Relaxed surfaces of HgBi4Nb8Ta18 (P4/mmm)

Miller indices refer to the conventional cell with roughly a = 4.8 Å, c = 28.2 Å. A slab's termination, or an adsorbate's site, needn't be the most stable one. Unless it was free, the lattice is the bulk crystal's, which may come from another functional.

A (110) slab (16 Bi, 4 Hg, 32 Nb and 72 Ta atoms), relaxed in r2SCAN with the first 62 atoms held:
124
Lattice="6.7511 0 0 0 28.2737 0 0 0 26.7145" pbc="T T F"
Hg 3.376 0 10.826
Nb 0 4.587 10.826
Nb 3.376 4.61 10.826
Ta 0 7.671 10.826
Ta 3.376 7.668 10.826
Ta 0 10.903 10.826
Ta 3.376 10.901 10.826
Ta 0 14.137 10.826
Ta 3.376 14.137 10.826
Ta 0 17.371 10.826
Ta 3.376 17.372 10.826
Ta 0 20.603 10.826
Ta 3.376 20.606 10.826
Nb 0 23.686 10.826
Nb 3.376 23.664 10.826
Bi 1.688 2.748 12.513
Bi 5.063 2.748 12.513
Nb 1.688 6.072 12.513
Nb 5.063 6.072 12.513
Ta 1.688 9.311 12.513
Ta 5.063 9.311 12.513
Ta 1.688 12.522 12.513
Ta 5.063 12.522 12.513
Ta 1.688 15.752 12.513
Ta 5.063 15.752 12.513
Ta 1.688 18.963 12.513
Ta 5.063 18.963 12.513
Nb 1.688 22.202 12.513
Nb 5.063 22.202 12.513
Bi 1.688 25.526 12.513
Bi 5.063 25.526 12.513
Hg 0 0 14.201
Nb 0 4.61 14.201
Nb 3.376 4.587 14.201
Ta 0 7.668 14.201
Ta 3.376 7.671 14.201
Ta 0 10.901 14.201
Ta 3.376 10.903 14.201
Ta 0 14.137 14.201
Ta 3.376 14.137 14.201
Ta 0 17.372 14.201
Ta 3.376 17.371 14.201
Ta 0 20.606 14.201
Ta 3.376 20.603 14.201
Nb 0 23.664 14.201
Nb 3.376 23.686 14.201
Bi 1.688 2.748 15.889
Bi 5.063 2.748 15.889
Nb 1.688 6.072 15.889
Nb 5.063 6.072 15.889
Ta 1.688 9.311 15.889
Ta 5.063 9.311 15.889
Ta 1.688 12.522 15.889
Ta 5.063 12.522 15.889
Ta 1.688 15.752 15.889
Ta 5.063 15.752 15.889
Ta 1.688 18.963 15.889
Ta 5.063 18.963 15.889
Nb 1.688 22.202 15.889
Nb 5.063 22.202 15.889
Bi 1.688 25.526 15.889
Bi 5.063 25.526 15.889
Nb 0 5.244 7.318
Nb 3.376 5.25 7.318
Nb 0 23.029 7.318
Nb 3.376 23.024 7.318
Ta 0 7.888 7.545
Ta 3.376 7.894 7.544
Ta 0 20.386 7.545
Ta 3.376 20.379 7.544
Ta 0 10.941 7.688
Ta 3.376 10.941 7.689
Ta 0 14.137 7.706
Ta 3.376 14.137 7.707
Ta 0 17.333 7.688
Ta 3.376 17.333 7.689
Bi 1.691 3.151 8.654
Bi 5.06 3.151 8.654
Bi 1.691 25.122 8.654
Bi 5.06 25.122 8.654
Nb 1.687 6.223 9.137
Nb 5.064 6.223 9.137
Nb 1.687 22.05 9.137
Nb 5.064 22.05 9.137
Ta 1.687 9.351 9.184
Ta 5.064 9.351 9.184
Ta 1.688 12.53 9.164
Ta 5.064 12.53 9.164
Ta 1.688 15.744 9.164
Ta 5.064 15.744 9.164
Ta 1.687 18.923 9.184
Ta 5.064 18.923 9.184
Hg 0 0 10.485
Ta 0 7.694 17.513
Ta 3.376 7.672 17.534
Ta 0 10.924 17.531
Ta 3.376 10.918 17.526
Ta 0 14.137 17.541
Ta 3.376 14.137 17.538
Ta 0 17.35 17.531
Ta 3.376 17.355 17.526
Ta 0 20.579 17.513
Ta 3.376 20.601 17.534
Nb 0 4.43 17.753
Nb 3.376 4.525 17.763
Nb 3.376 23.749 17.763
Nb 0 23.843 17.753
Hg 3.376 0 18.08
Ta 1.696 9.357 18.97
Ta 5.055 9.357 18.97
Ta 1.692 12.535 18.992
Ta 5.059 12.535 18.992
Ta 1.692 15.739 18.992
Ta 5.059 15.739 18.992
Ta 1.696 18.916 18.97
Ta 5.055 18.916 18.97
Nb 1.593 6.118 19.057
Nb 5.159 6.118 19.057
Nb 1.593 22.156 19.057
Nb 5.159 22.156 19.057
Bi 1.726 3.357 20.022
Bi 5.025 3.357 20.022
Bi 1.726 24.917 20.022
Bi 5.025 24.917 20.022
